Relaxed point defects in Sr3Sc2Zn2As2O5 (I4/mmm)

Each is one defect in a periodic cell, named by the atoms that it adds and removes. Nearby atoms may have rearranged, and its site needn't be the most stable one. Unless it was free, the lattice is the bulk crystal's, which may come from another functional.

O in place of one Sr atom (As18O46Sc18Sr26Zn18, charge -4), relaxed in r2SCAN:
126
Lattice="12.3471 0 0 0 12.3471 0 6.1735 6.1735 13.6339" pbc="T T T"
Sr 2.205 1.992 0.014
Sr 10.279 2.079 0.003
Sr 10.148 6.164 0.001
Sr 10.274 10.292 0.022
Sc 4.173 4.414 1.568
Sc 8.217 4.14 1.923
Sc 4.176 8.154 1.872
Sc 8.238 8.218 1.938
Sc 12.314 4.111 1.96
O 2.077 4.164 2.026
Sc 12.298 8.252 1.985
Sc 4.117 12.311 1.994
Sc 8.273 12.337 1.977
Sc 12.336 12.337 1.97
O 2.048 8.226 2.076
O 6.205 12.302 2.089
O 8.241 2.055 2.199
O 12.357 2.06 2.186
O 6.182 4.114 2.204
O 8.355 6.177 2.239
O 12.328 6.182 2.211
O 2.04 12.298 2.167
O 6.212 8.295 2.265
O 8.281 10.291 2.257
O 12.324 10.287 2.279
O 4.102 1.942 2.392
O 10.294 4.092 2.381
O 10.289 8.247 2.38
O 4.117 10.249 2.396
O 10.304 12.357 2.356
O 4.133 6.251 2.638
Sr 2.12 2.128 3.632
Sr 6.121 2.119 3.64
Sr 10.281 2.067 3.742
Sr 2.067 6.165 3.699
Sr 6.227 6.168 3.659
Sr 2.075 10.245 3.697
Sr 6.184 10.272 3.715
Sr 10.301 6.169 3.75
Sr 10.285 10.288 3.77
As 8.214 4.127 5.288
As 12.394 4.123 5.274
As 8.225 8.225 5.301
As 12.388 8.222 5.285
As 4.133 12.344 5.326
As 8.204 12.36 5.268
As 12.384 12.358 5.26
As 4.133 4.129 5.365
As 4.132 8.244 5.371
Zn 6.194 4.124 6.844
Zn 10.298 4.112 6.78
Zn 14.423 4.122 6.836
Zn 8.234 6.175 6.817
Zn 12.367 6.177 6.805
Zn 6.202 8.231 6.848
Zn 10.299 8.24 6.798
Zn 14.412 8.238 6.842
Zn 4.124 10.292 6.846
Zn 8.245 10.295 6.792
Zn 12.369 10.299 6.787
Zn 6.192 12.352 6.824
Zn 10.307 12.354 6.775
Zn 14.408 12.35 6.801
Zn 4.127 14.415 6.823
Zn 8.234 14.414 6.782
Zn 12.378 14.408 6.781
Zn 4.132 6.187 6.854
As 10.307 6.167 8.296
As 10.304 10.296 8.262
As 14.388 10.302 8.335
As 6.212 14.396 8.342
As 10.302 14.414 8.255
As 14.4 14.397 8.322
As 6.214 6.186 8.366
As 14.379 6.187 8.359
As 6.219 10.296 8.351
Sr 16.459 8.244 9.884
Sr 8.238 12.334 9.93
Sr 16.477 12.343 9.873
Sr 8.249 16.42 9.933
Sr 12.36 16.444 9.911
Sr 16.462 16.462 9.856
Sr 8.292 8.303 9.985
Sr 12.297 8.294 9.974
Sr 12.404 12.338 9.966
O 10.309 12.426 10.984
O 10.281 8.117 11.228
O 16.47 10.269 11.241
O 16.465 14.421 11.237
O 10.294 16.422 11.232
O 16.48 6.188 11.259
O 6.158 16.461 11.342
O 6.187 8.235 11.436
O 14.41 8.228 11.425
O 12.359 10.284 11.429
O 6.155 12.357 11.414
O 14.529 12.352 11.379
O 12.388 14.47 11.362
O 14.45 16.465 11.359
O 8.215 6.133 11.456
O 12.381 6.13 11.542
Sc 10.291 6.139 11.625
Sc 14.454 6.161 11.646
O 8.251 10.335 11.595
Sc 6.122 14.429 11.645
O 8.224 14.398 11.555
Sc 6.16 6.164 11.654
Sc 6.141 10.286 11.664
Sc 14.396 10.316 11.702
Sc 14.417 14.393 11.686
Sc 10.352 14.324 11.756
Sc 10.346 10.587 12.054
Sr 12.382 8.079 13.612
O 10.433 9.314 13.628
O 14.789 10.204 13.629
O 18.245 10.374 13.629
O 10.085 11.856 13.628
Sr 7.81 12.387 13.627
O 18.298 14.434 13.632
O 14.731 14.545 13.629
O 10.35 14.954 13.631
Sr 8.344 16.427 13.618
Sr 12.297 16.488 13.613
O 10.256 18.371 13.627
O 14.64 18.489 13.629
O 18.338 18.451 13.629

O in place of one Zn atom (As18O46Sc18Sr27Zn17, charge +2), loosely relaxed in r2SCAN:
126
Lattice="12.3471 0 0 0 12.3471 0 6.1735 6.1735 13.6339" pbc="T T T"
O 8.357 4.242 0
O 12.344 4.321 0.007
Sr 2.056 6.175 0.002
Sr 10.29 6.173 0
O 12.344 12.136 0.005
Sr 6.175 6.123 0.097
Sr 6.177 10.343 0.095
Sc 4.082 4.133 1.971
Sc 8.266 4.132 1.973
Sc 12.348 4.131 1.955
Sc 4.087 8.232 1.956
Sc 8.26 8.232 1.958
Sc 12.349 8.233 2.001
Sc 4.083 12.329 1.967
Sc 8.265 12.327 1.971
Sc 12.348 12.329 1.954
O 4.107 2.058 2.142
O 8.241 2.057 2.139
O 6.174 4.13 2.105
O 6.173 8.23 2.074
O 6.174 12.334 2.106
O 12.347 2.057 2.154
O 4.122 6.184 2.238
O 8.227 6.184 2.238
O 4.123 10.279 2.238
O 8.225 10.278 2.245
O 2.039 4.137 2.317
O 10.309 4.137 2.317
O 2.048 8.231 2.297
O 10.301 8.231 2.288
O 2.04 12.327 2.313
O 10.308 12.327 2.316
O 12.349 6.176 2.374
O 12.349 10.288 2.384
Sr 6.172 2.059 3.632
Sr 2.052 2.058 3.692
Sr 10.297 2.058 3.692
Sr 6.173 6.194 3.698
Sr 10.277 6.199 3.749
Sr 6.173 10.271 3.7
Sr 10.277 10.268 3.749
Sr 2.073 6.196 3.752
Sr 2.075 10.269 3.751
As 8.207 4.142 5.249
As 4.141 4.141 5.251
As 4.127 8.237 5.29
As 8.221 8.234 5.291
As 4.141 12.32 5.251
As 8.21 12.326 5.253
As 12.355 8.234 5.374
As 12.348 3.88 5.571
As 12.35 12.584 5.569
Zn 4.132 14.405 6.663
Zn 8.218 14.409 6.668
Zn 6.175 4.145 6.785
Zn 10.188 4.213 6.813
Zn 14.51 4.215 6.815
Zn 4.142 6.205 6.812
Zn 8.201 6.206 6.813
Zn 6.171 8.233 6.815
Zn 10.263 8.233 6.843
Zn 14.436 8.228 6.849
Zn 4.145 10.263 6.816
Zn 8.204 10.265 6.815
Zn 10.189 12.249 6.815
Zn 14.51 12.243 6.816
Zn 6.175 12.322 6.784
O 12.351 14.404 6.818
Zn 12.346 6.186 6.963
Zn 12.35 10.273 6.967
As 10.516 14.403 8.073
As 14.174 14.403 8.065
As 6.171 6.18 8.337
As 6.176 10.282 8.336
As 6.172 14.406 8.26
As 10.267 6.199 8.372
As 14.424 6.192 8.379
As 10.269 10.269 8.376
As 14.428 10.261 8.378
Sr 8.212 8.232 9.933
Sr 16.485 8.231 9.931
Sr 8.21 12.331 9.88
Sr 16.488 12.333 9.882
Sr 12.349 12.353 9.938
Sr 8.211 16.479 9.88
Sr 12.347 16.457 9.936
Sr 16.486 16.477 9.878
Sr 12.348 8.231 9.997
O 8.231 14.406 11.249
O 6.175 12.359 11.34
O 10.27 12.365 11.312
O 14.427 12.366 11.318
O 16.467 14.407 11.257
O 10.269 16.445 11.318
O 14.425 16.445 11.31
O 6.175 16.453 11.334
O 8.221 6.181 11.392
O 16.474 6.179 11.389
O 8.221 10.283 11.391
O 16.475 10.284 11.392
O 12.348 6.165 11.488
O 10.276 8.232 11.521
O 14.419 8.231 11.528
O 12.349 10.297 11.491
O 12.348 14.406 11.472
O 6.172 8.232 11.559
Sc 6.176 14.407 11.629
Sc 6.174 6.145 11.672
Sc 10.272 6.141 11.657
Sc 14.424 6.14 11.659
Sc 6.175 10.319 11.674
Sc 10.272 10.323 11.659
Sc 14.425 10.323 11.661
Sc 10.274 14.404 11.673
Sc 14.422 14.406 11.674
Sr 8.289 8.23 13.531
Sr 16.417 8.231 13.537
Sr 12.354 8.233 13.632
O 10.164 10.412 13.632
O 6.184 14.415 13.632
O 10.08 14.402 13.623
O 14.605 14.412 13.624
Sr 8.23 16.458 13.627
Sr 16.466 16.459 13.628
O 10.164 18.401 13.629
O 14.53 18.388 13.632

O in place of one Zn atom (As18O46Sc18Sr27Zn17, charge -2), loosely relaxed in r2SCAN:
126
Lattice="12.3471 0 0 0 12.3471 0 6.1735 6.1735 13.6339" pbc="T T T"
O 8.434 0.041 0.011
O 12.102 0.065 0.012
O 4.178 0.355 0.037
Sr 6.175 2.15 0.024
O 4.38 8.184 0.004
Sr 2.117 2.07 0.095
Sr 10.283 2.083 0.107
Sr 2.096 10.223 0.053
Sc 12.355 8.213 1.935
Sc 4.126 4.108 1.969
Sc 8.252 4.118 1.97
Sc 12.364 4.144 1.97
Sc 4.171 8.219 1.967
Sc 8.21 8.254 1.957
Sc 4.151 12.412 1.992
Sc 8.269 12.365 1.991
Sc 12.331 12.359 1.988
O 6.189 4.074 2.149
O 8.222 6.186 2.144
O 10.283 8.243 2.124
O 2.095 8.264 2.117
O 4.138 10.325 2.079
O 12.363 10.281 2.066
O 2.063 12.368 2.119
O 12.35 2.078 2.151
O 2.07 4.105 2.175
O 10.308 4.131 2.203
O 4.15 6.163 2.202
O 12.366 6.189 2.222
O 6.209 12.386 2.227
O 8.283 2.064 2.257
O 8.242 10.31 2.262
O 10.302 12.35 2.35
O 4.11 2.082 2.389
O 6.185 8.264 2.371
Sr 2.078 6.178 3.682
Sr 6.186 6.162 3.703
Sr 10.303 6.185 3.684
Sr 2.067 10.304 3.673
Sr 6.193 10.334 3.739
Sr 10.314 10.271 3.718
Sr 2.037 2.072 3.77
Sr 6.204 2.081 3.763
Sr 10.332 2.082 3.789
As 8.243 4.179 5.233
As 12.42 4.156 5.153
As 12.366 8.214 5.231
As 12.396 12.311 5.208
As 4.108 4.112 5.317
As 4.114 8.249 5.287
As 8.253 8.241 5.28
As 4.119 12.372 5.323
As 8.278 12.466 5.43
Zn 10.497 4.013 6.632
Zn 12.371 6.136 6.697
Zn 12.387 10.256 6.706
Zn 10.44 12.14 6.665
Zn 14.252 3.965 6.81
Zn 6.177 4.124 6.796
Zn 4.082 6.146 6.798
Zn 8.256 6.147 6.797
Zn 10.317 8.09 6.802
Zn 6.183 8.24 6.791
Zn 14.401 8.234 6.799
Zn 4.087 10.341 6.807
Zn 8.277 10.289 6.821
Zn 14.253 12.483 6.823
Zn 6.178 12.39 6.85
Zn 4.066 14.416 6.899
Zn 8.227 14.597 6.898
As 10.291 6.01 8.283
As 6.184 6.18 8.31
As 14.383 6.158 8.277
As 10.342 10.076 8.266
As 6.183 10.291 8.311
As 14.395 10.308 8.304
O 10.478 12.995 8.41
As 6.143 14.447 8.367
As 14.396 14.408 8.383
As 10.158 14.815 8.468
Sr 8.352 12.374 9.811
Sr 8.232 8.216 9.888
Sr 12.371 8.21 9.876
Sr 16.46 8.255 9.868
Sr 12.341 12.314 9.856
Sr 16.44 12.375 9.875
Sr 12.383 16.503 9.895
Sr 16.448 16.451 9.889
Sr 8.181 16.517 10.039
O 10.294 8.237 11.247
O 16.469 6.176 11.272
O 14.428 8.236 11.348
O 6.204 12.357 11.314
O 12.34 14.418 11.269
O 6.164 8.251 11.378
O 8.243 10.317 11.375
O 16.469 10.343 11.352
O 14.42 16.487 11.415
O 8.222 6.209 11.524
O 12.372 6.189 11.464
O 12.358 10.272 11.457
O 10.305 12.341 11.493
O 14.388 12.355 11.514
O 8.251 14.419 11.546
O 16.451 14.385 11.513
O 6.147 16.473 11.506
Sc 6.179 10.299 11.607
Sc 6.17 14.391 11.641
Sc 14.385 14.429 11.645
Sc 6.139 6.219 11.688
Sc 10.311 6.24 11.723
Sc 14.442 6.202 11.668
Sc 10.296 10.258 11.65
Sc 14.423 10.279 11.652
Sc 10.32 14.431 11.667
O 10.286 16.516 11.691
Sr 8.153 12.355 13.493
Sr 12.401 12.405 13.542
O 10.272 10.06 13.625
O 14.482 10.172 13.625
O 6.158 10.426 13.599
Sr 16.527 12.328 13.581
O 6.2 14.235 13.607
O 14.134 14.484 13.624
Sr 12.308 16.416 13.602
Sr 16.517 16.529 13.59

O in place of one Zn atom (As18O46Sc18Sr27Zn17, charge -4), loosely relaxed in r2SCAN:
126
Lattice="12.3471 0 0 0 12.3471 0 6.1735 6.1735 13.6339" pbc="T T T"
O 8.357 0.208 0.01
Sr 6.255 2.009 0.028
O 3.851 4.031 0.001
O 8.463 3.969 0.014
Sr 6.054 6.197 0.018
O 8.771 8.213 0.04
O 12.284 8.289 0.03
Sr 6.162 10.253 0
Sr 1.984 2.06 0.073
Sr 10.287 6.083 0.091
O 3.839 8.083 0.053
Sr 10.347 10.303 0.113
Sr 10.298 2.037 0.207
Sc 4.066 12.398 1.932
Sc 4.053 4.091 1.974
O 6.137 4.109 1.966
Sc 8.225 4.102 2.002
Sc 12.355 4.123 2.001
Sc 4.049 8.206 1.974
O 6.178 8.215 1.997
Sc 8.31 8.223 1.961
Sc 12.33 8.226 2.027
O 4.091 10.302 2.049
Sc 12.358 12.336 1.997
O 6.135 12.366 2.013
Sc 8.221 12.353 2.008
O 8.241 6.17 2.121
O 8.216 10.286 2.064
O 12.344 2.057 2.161
O 10.299 4.116 2.215
O 4.105 6.152 2.242
O 12.311 6.177 2.194
O 12.316 10.29 2.198
O 10.289 12.343 2.2
O 8.204 2.059 2.26
O 2.029 4.109 2.323
O 2.023 8.244 2.339
O 2.043 12.36 2.253
O 4.069 2.073 2.351
O 10.307 8.245 2.441
Sr 6.118 10.266 3.616
Sr 6.118 2.057 3.705
Sr 6.15 6.188 3.669
Sr 2.041 10.308 3.744
Sr 10.286 2.047 3.812
Sr 2.014 2.055 3.822
Sr 10.286 6.141 3.803
Sr 2.036 6.166 3.769
Sr 10.294 10.323 3.811
As 8.004 12.197 5.044
As 8.05 4.224 5.088
As 12.4 12.294 5.245
As 4.071 4.107 5.313
As 12.387 4.174 5.257
As 4.129 8.246 5.294
As 8.231 8.231 5.289
As 12.353 8.223 5.32
As 4.06 12.356 5.301
O 9.936 14.289 6.141
Zn 8.07 14.38 6.391
Zn 6.173 4.136 6.718
Zn 8.329 6.045 6.744
Zn 12.361 10.334 6.746
Zn 8.29 10.409 6.729
Zn 6.158 12.311 6.694
Zn 14.285 3.974 6.818
Zn 4.116 6.142 6.812
Zn 12.311 6.116 6.788
Zn 6.222 8.238 6.792
Zn 14.382 8.232 6.833
Zn 4.111 10.332 6.816
Zn 14.275 12.504 6.807
Zn 10.3 8.257 6.867
Zn 4.156 14.412 6.903
Zn 10.878 3.408 6.977
Zn 10.771 12.807 7.063
As 6.341 14.398 8.237
As 6.207 6.169 8.29
As 10.308 6.155 8.298
As 14.419 6.159 8.315
As 6.206 10.304 8.298
As 14.416 10.312 8.317
As 10.315 10.411 8.263
As 14.484 14.408 8.38
As 10.566 14.434 8.962
Sr 8.266 8.243 9.829
Sr 12.37 8.246 9.881
Sr 16.506 8.233 9.871
Sr 8.295 12.398 9.868
Sr 16.519 12.36 9.871
Sr 8.287 16.446 9.878
Sr 16.514 16.464 9.875
Sr 12.454 12.317 10.017
Sr 12.452 16.527 9.995
O 10.306 8.258 11.249
O 8.26 6.164 11.341
O 16.508 6.179 11.339
O 14.443 8.241 11.297
O 8.25 10.328 11.307
O 16.518 10.299 11.328
O 16.535 14.419 11.253
O 6.241 8.235 11.364
O 6.236 12.359 11.431
O 6.224 16.468 11.397
O 12.381 6.227 11.513
O 14.488 12.337 11.486
O 8.245 14.436 11.509
O 14.449 16.477 11.521
Sc 6.206 6.181 11.643
Sc 6.204 10.283 11.629
O 12.382 10.269 11.579
O 10.346 12.323 11.559
Sc 10.287 6.242 11.68
Sc 14.478 6.218 11.68
Sc 10.281 10.257 11.664
Sc 14.481 10.258 11.689
Sc 6.181 14.412 11.676
Sc 10.346 14.407 11.699
Sc 14.531 14.399 11.752
O 10.358 16.503 11.754
O 12.446 14.391 11.964
Sr 8.252 12.316 13.495
O 6.176 6.202 13.63
O 10.168 6.545 13.624
O 6.238 10.286 13.626
Sr 8.269 16.325 13.554

O in place of one Zn atom (As18O46Sc18Sr27Zn17, charge +1, atomic moments summing to 0.6 μB), relaxed in r2SCAN:
126
Lattice="12.3471 0 0 0 12.3471 0 6.1735 6.1735 13.6339" pbc="T T T"
O 0.051 0.224 0.036
Sr 10.304 2.046 -0.001
O 12.291 3.901 0.026
O 4.15 4.301 0.008
O 8.215 4.325 0.006
O 8.418 8.231 0.004
O 8.121 12.142 0.004
O 4.167 12.253 0.015
Sr 6.137 6.12 0.06
Sr 10.28 6.138 0.086
Sr 6.117 10.343 0.072
Sr 10.301 10.274 0.117
Sc 12.306 8.19 1.937
Sc 4.118 4.118 1.982
Sc 8.227 4.121 1.976
Sc 12.346 4.072 1.998
Sc 4.134 8.206 1.955
Sc 8.25 8.219 1.993
Sc 4.116 12.335 1.996
Sc 8.225 12.308 1.977
Sc 12.349 12.36 2.013
O 8.212 2.041 2.106
O 2.039 8.2 2.086
O 12.333 10.269 2.096
O 4.144 2.052 2.174
O 2.059 4.084 2.232
O 12.312 6.131 2.223
O 6.192 8.221 2.197
O 4.117 10.257 2.193
O 2.064 12.316 2.237
O 10.283 12.331 2.191
O 6.177 4.127 2.259
O 10.28 4.081 2.271
O 4.13 6.172 2.287
O 8.247 6.174 2.28
O 8.25 10.262 2.286
O 6.172 12.307 2.259
O 12.341 2.044 2.434
O 10.287 8.216 2.363
Sr 6.186 2.043 3.696
Sr 10.265 6.149 3.746
Sr 2.061 6.168 3.666
Sr 6.189 6.186 3.745
Sr 2.04 10.236 3.672
Sr 6.182 10.262 3.739
Sr 2.068 2.021 3.765
Sr 10.272 2.025 3.76
Sr 10.295 10.261 3.763
As 4.132 4.15 5.295
As 8.234 4.104 5.318
As 12.351 8.062 5.339
As 4.12 8.246 5.287
As 8.233 8.226 5.324
As 12.339 12.136 5.29
As 4.124 12.318 5.276
As 8.243 12.343 5.307
As 12.404 4.174 5.468
O 13.059 14.794 5.934
Zn 14.35 12.219 6.727
Zn 4.041 14.398 6.729
Zn 6.183 4.127 6.836
Zn 8.253 6.168 6.824
Zn 4.2 6.271 6.824
Zn 6.206 8.261 6.833
Zn 14.418 8.267 6.811
Zn 12.312 10.177 6.816
Zn 4.121 10.281 6.829
Zn 8.257 10.309 6.83
Zn 6.172 12.335 6.797
Zn 10.384 12.419 6.827
Zn 8.183 14.39 6.811
Zn 10.292 4.093 6.899
Zn 14.607 4.438 6.905
Zn 10.274 8.229 6.857
Zn 12.382 6.195 7.03
As 13.856 14.509 7.638
As 6.182 10.297 8.337
As 14.4 10.29 8.343
As 6.062 14.405 8.309
As 10.223 14.421 8.313
As 6.201 6.18 8.351
As 10.268 6.188 8.401
As 14.479 6.31 8.448
As 10.278 10.29 8.352
Sr 8.242 8.247 9.931
Sr 16.485 12.29 9.891
Sr 8.198 12.353 9.912
Sr 12.319 12.354 9.859
Sr 12.314 16.468 9.902
Sr 16.507 16.531 9.941
Sr 12.342 8.261 9.965
Sr 16.463 8.262 9.955
Sr 8.206 16.445 9.971
O 16.428 14.406 11.147
O 14.408 12.383 11.239
O 14.409 16.44 11.241
O 6.185 8.239 11.325
O 10.257 12.357 11.324
O 12.371 14.406 11.34
O 8.232 6.174 11.45
O 12.34 6.172 11.387
O 12.344 10.327 11.399
O 16.453 10.284 11.433
O 6.15 12.331 11.432
O 10.27 16.45 11.43
O 16.46 6.21 11.486
O 10.295 8.242 11.517
O 8.228 10.3 11.469
O 8.192 14.389 11.544
O 6.158 16.476 11.512
O 14.372 8.239 11.575
Sc 10.309 14.396 11.64
Sc 14.395 6.139 11.67
Sc 6.174 6.207 11.7
Sc 10.29 6.169 11.668
Sc 6.168 10.275 11.686
Sc 10.295 10.314 11.664
Sc 14.393 10.335 11.67
Sc 6.101 14.392 11.674
Sc 14.425 14.409 11.677
Sr 8.205 8.247 13.621
Sr 12.37 8.172 13.614
Sr 8.349 12.392 13.559
O 10.374 14.276 13.616
O 18.178 14.327 13.623
Sr 8.262 16.514 13.626

O in place of one Zn atom (As18O46Sc18Sr27Zn17, charge -1, atomic moments summing to 0.6 μB), loosely relaxed in r2SCAN:
126
Lattice="12.3471 0 0 0 12.3471 0 6.1735 6.1735 13.6339" pbc="T T T"
O 8.436 0.031 0.013
O 12.101 0.067 0.015
O 4.184 0.349 0.036
Sr 6.179 2.146 0.02
O 4.384 8.185 0.004
Sr 2.112 2.058 0.089
Sr 10.276 2.08 0.089
Sr 2.084 10.241 0.069
Sc 12.357 8.208 1.933
Sc 8.207 8.255 1.948
Sc 4.121 4.104 1.975
Sc 8.251 4.122 1.972
Sc 12.361 4.143 1.972
Sc 4.168 8.219 1.968
Sc 4.148 12.409 1.992
Sc 8.268 12.364 1.994
Sc 12.33 12.361 1.989
O 6.185 4.08 2.15
O 8.217 6.19 2.143
O 10.283 8.238 2.111
O 2.094 8.262 2.125
O 4.138 10.322 2.08
O 12.367 10.277 2.074
O 2.062 12.36 2.126
O 12.346 2.079 2.174
O 2.066 4.111 2.203
O 10.306 4.137 2.219
O 4.147 6.163 2.2
O 6.208 12.383 2.232
O 8.281 2.066 2.253
O 12.365 6.187 2.254
O 8.24 10.308 2.258
O 4.112 2.08 2.393
O 6.183 8.266 2.369
O 10.302 12.344 2.357
Sr 2.078 6.184 3.691
Sr 6.182 6.172 3.705
Sr 10.297 6.197 3.686
Sr 2.072 10.298 3.677
Sr 6.192 10.33 3.742
Sr 10.313 10.262 3.706
Sr 2.036 2.068 3.764
Sr 6.201 2.08 3.754
Sr 10.327 2.071 3.778
As 12.39 4.147 5.202
As 8.216 4.195 5.215
As 12.364 8.208 5.238
As 12.396 12.295 5.22
As 4.108 4.126 5.308
As 4.113 8.249 5.284
As 8.253 8.253 5.28
As 4.126 12.359 5.314
As 8.278 12.445 5.403
Zn 10.411 4.089 6.598
Zn 12.368 6.146 6.727
Zn 12.399 10.252 6.727
Zn 10.43 12.118 6.668
Zn 14.266 3.986 6.821
Zn 6.164 4.14 6.802
Zn 4.083 6.156 6.804
Zn 8.236 6.173 6.799
Zn 10.314 8.107 6.788
Zn 6.178 8.242 6.791
Zn 14.406 8.23 6.8
Zn 4.103 10.326 6.81
Zn 8.276 10.281 6.833
Zn 6.184 12.369 6.847
Zn 14.286 12.454 6.812
Zn 4.09 14.418 6.84
Zn 8.212 14.578 6.791
As 10.285 6.025 8.286
As 6.182 6.181 8.317
As 14.386 6.164 8.295
As 10.341 10.076 8.274
As 6.193 10.289 8.32
As 14.411 10.299 8.307
As 6.184 14.447 8.345
O 10.485 13.04 8.395
As 14.439 14.4 8.354
As 10.11 14.826 8.417
Sr 8.339 12.348 9.836
Sr 8.226 8.222 9.894
Sr 12.38 8.211 9.886
Sr 16.466 8.246 9.873
Sr 12.34 12.311 9.857
Sr 16.453 12.366 9.889
Sr 12.382 16.514 9.901
Sr 16.457 16.46 9.901
Sr 8.181 16.539 10.073
O 10.295 8.234 11.245
O 12.338 14.421 11.22
O 16.467 6.173 11.286
O 6.213 12.359 11.292
O 14.439 8.234 11.364
O 6.161 8.256 11.391
O 8.247 10.307 11.377
O 16.475 10.334 11.363
O 14.419 16.481 11.405
O 8.223 6.219 11.539
O 12.371 6.191 11.452
O 12.361 10.267 11.454
O 10.307 12.336 11.478
O 14.386 12.353 11.489
O 8.262 14.416 11.509
O 16.456 14.391 11.505
O 6.152 16.471 11.518
Sc 6.184 10.307 11.613
Sc 6.179 14.385 11.648
Sc 14.38 14.422 11.636
Sc 6.137 6.221 11.692
Sc 10.314 6.237 11.723
Sc 14.438 6.195 11.668
Sc 10.3 10.256 11.654
Sc 14.427 10.281 11.653
Sc 10.329 14.422 11.673
O 10.295 16.511 11.668
Sr 8.168 12.343 13.525
O 10.26 10.06 13.63
O 14.484 10.197 13.627
O 6.169 10.442 13.605
Sr 16.515 12.322 13.581
Sr 12.398 12.389 13.56
O 6.226 14.208 13.608
O 14.121 14.476 13.613
Sr 12.309 16.427 13.629
Sr 16.508 16.536 13.607

O in place of one Sc atom (As18O46Sc17Sr27Zn18, charge -3), loosely relaxed in r2SCAN:
126
Lattice="12.3471 0 0 0 12.3471 0 6.1735 6.1735 13.6339" pbc="T T T"
O 4.312 4.248 0.001
O 8.03 4.275 0.007
O 0.03 7.407 0.006
O 4.206 8.024 0.009
O 8.007 8.081 0.012
Sr 6.165 6.206 0.108
Sr 10.518 10.841 0.139
Sr 10.599 1.977 0.314
Sr 1.764 1.915 0.364
O 12.545 9.933 0.958
Sc 12.366 8.094 1.908
Sc 8.101 12.382 1.943
Sc 4.134 4.142 1.985
Sc 8.205 4.149 1.987
Sc 12.343 4.22 1.994
Sc 4.089 8.22 1.976
Sc 8.227 8.241 1.966
O 2.235 12.382 2.028
Sc 4.232 12.408 1.95
O 10.101 12.393 2.032
O 2.074 4.153 2.136
O 4.179 10.296 2.093
O 4.16 2.107 2.244
O 8.156 2.101 2.191
O 12.342 2.234 2.189
O 10.257 4.151 2.176
O 10.285 8.217 2.201
O 8.156 10.294 2.225
O 6.169 4.175 2.345
O 4.122 6.181 2.333
O 8.21 6.198 2.328
O 6.157 8.209 2.302
O 2.064 8.216 2.355
O 12.287 10.213 2.396
O 12.342 6.167 2.575
O 6.165 12.371 2.571
Sr 1.951 1.946 3.628
Sr 10.384 1.943 3.614
Sr 2.056 10.429 3.565
Sr 10.235 10.397 3.635
Sr 6.155 10.257 3.749
Sr 6.169 2.122 3.783
Sr 2.087 6.187 3.785
Sr 6.162 6.205 3.776
Sr 10.249 6.2 3.768
As 4.088 4.118 5.31
As 8.245 4.124 5.311
As 12.344 4.102 5.336
As 4.101 8.263 5.326
As 8.231 8.254 5.334
As 12.334 8.275 5.345
As 4.085 12.361 5.327
As 8.248 12.377 5.332
As 12.335 12.35 5.367
Zn 6.162 4.132 6.826
Zn 10.282 4.117 6.831
Zn 14.402 4.116 6.839
Zn 4.111 6.177 6.84
Zn 8.228 6.179 6.846
Zn 12.342 6.189 6.833
Zn 6.157 8.246 6.847
Zn 10.284 8.26 6.841
Zn 14.398 8.258 6.827
Zn 4.096 10.306 6.83
Zn 8.236 10.31 6.828
Zn 6.162 12.361 6.818
Zn 4.099 14.43 6.827
Zn 8.236 14.434 6.832
Zn 12.342 10.306 6.853
Zn 10.281 12.367 6.856
Zn 14.399 12.365 6.853
Zn 12.34 14.415 6.851
As 14.426 6.178 8.344
As 6.166 10.301 8.327
As 6.163 14.436 8.327
As 6.168 6.172 8.366
As 10.263 6.177 8.352
As 10.27 10.308 8.367
As 14.413 10.302 8.36
As 10.268 14.434 8.371
As 14.414 14.431 8.367
Sr 12.364 8.277 9.838
Sr 8.233 12.365 9.873
Sr 12.346 12.373 9.906
Sr 16.443 12.371 9.884
Sr 12.342 16.438 9.887
Sr 8.264 8.276 9.967
Sr 16.404 8.258 9.981
Sr 8.207 16.438 10.016
Sr 16.477 16.437 10.059
O 12.35 6.178 11.142
O 6.161 8.292 11.24
O 6.167 12.334 11.166
O 10.363 8.27 11.339
O 12.349 10.314 11.306
O 10.283 12.354 11.327
O 14.397 12.368 11.34
O 14.327 8.255 11.424
O 16.437 10.343 11.426
O 8.221 14.362 11.413
O 12.331 14.424 11.357
O 14.362 16.464 11.419
O 8.282 6.193 11.454
O 16.419 6.181 11.509
O 8.245 10.352 11.454
O 16.468 14.353 11.483
O 6.181 16.453 11.548
O 10.289 16.476 11.52
Sc 10.376 6.239 11.621
Sc 6.187 6.253 11.615
Sc 6.166 10.321 11.633
Sc 14.333 6.193 11.674
Sc 10.318 10.311 11.658
Sc 14.379 10.324 11.668
Sc 10.281 14.388 11.685
Sc 14.393 14.406 11.697
Sc 6.183 14.318 11.807
O 6.173 6.456 13.51
O 10.596 6.24 13.594
Sr 12.382 8.35 13.586
O 18.476 10.359 13.62
Sr 8.321 12.228 13.55
Sr 16.402 12.284 13.581
Sr 12.338 16.406 13.606
Sr 8.353 16.955 13.607
O 13.961 18.506 13.615
